Relaxed point defects in ZnSnN2 (Pna21)

Each is one defect in a periodic cell, named by the atoms that it adds and removes. Nearby atoms may have rearranged, and its site needn't be the most stable one. Unless it was free, the lattice is the bulk crystal's, which may come from another functional.

Nb in place of one Sn atom (N32NbSn15Zn16, charge +1), loosely relaxed in r2SCAN:
64
Lattice="-5.8461 -6.7331 5.4736 5.8461 -6.7331 5.4736 -5.8461 6.7331 5.4736" pbc="T T T"
N 0.481 -2.519 2.074
Zn -0.488 -0.845 2.732
N -3.404 -5.883 4.814
N 2.448 -5.876 4.82
N -0.492 -4.207 4.812
N -3.457 -2.5 4.823
N -0.469 -0.836 4.785
N -3.406 0.853 4.808
Zn -5.345 -5.902 5.479
Zn 0.484 -5.887 5.472
Zn -2.43 -4.22 5.477
Zn 3.39 -4.199 5.477
Nb -5.335 -2.53 5.46
Sn 0.514 -2.525 5.476
Sn -2.399 -0.816 5.481
Zn -5.346 0.858 5.475
Zn -2.441 2.533 5.471
Sn -5.33 4.21 5.473
N -5.38 -2.541 7.443
N -5.38 -5.894 7.523
N 0.46 -5.895 7.53
N -2.462 -4.197 7.52
N 3.392 -4.198 7.519
N 0.481 -2.52 7.549
N -5.382 0.836 7.521
N -2.461 2.532 7.529
N 0.48 -9.252 7.553
N -2.437 -7.574 7.553
N 3.4 -7.578 7.555
N -2.445 -0.841 7.55
Zn -3.415 -9.25 8.203
Zn 2.434 -9.254 8.199
Zn -0.485 -7.572 8.195
Sn -3.438 -5.889 8.211
Sn 2.404 -5.887 8.206
Sn -6.371 -4.222 8.216
Sn -0.52 -4.202 8.212
Zn -3.398 -2.516 8.197
Zn -6.34 -0.826 8.205
Zn -0.488 -0.846 8.213
Sn -3.444 0.845 8.218
Sn -6.363 2.53 8.208
N -3.396 -2.523 10.245
N -6.307 -0.84 10.248
N -0.438 -10.881 10.285
N -3.39 -9.26 10.255
N -0.444 -7.635 10.299
N -3.4 -5.887 10.287
N -6.321 -4.203 10.284
N -0.485 -4.216 10.289
N -9.236 -2.525 10.262
N -0.467 -0.825 10.264
Zn -5.356 -5.89 10.945
Zn -2.439 -4.202 10.949
Sn -8.249 -0.841 10.948
Sn -2.423 -7.574 10.952
Sn -5.326 -2.519 10.95
Sn -2.407 -0.839 10.951
N -2.437 -7.578 13.021
N -5.377 -5.901 13.002
N -2.462 -4.196 13.005
Zn -3.415 -9.254 13.685
Sn -3.436 -5.891 13.686
Sn -6.365 -4.213 13.656
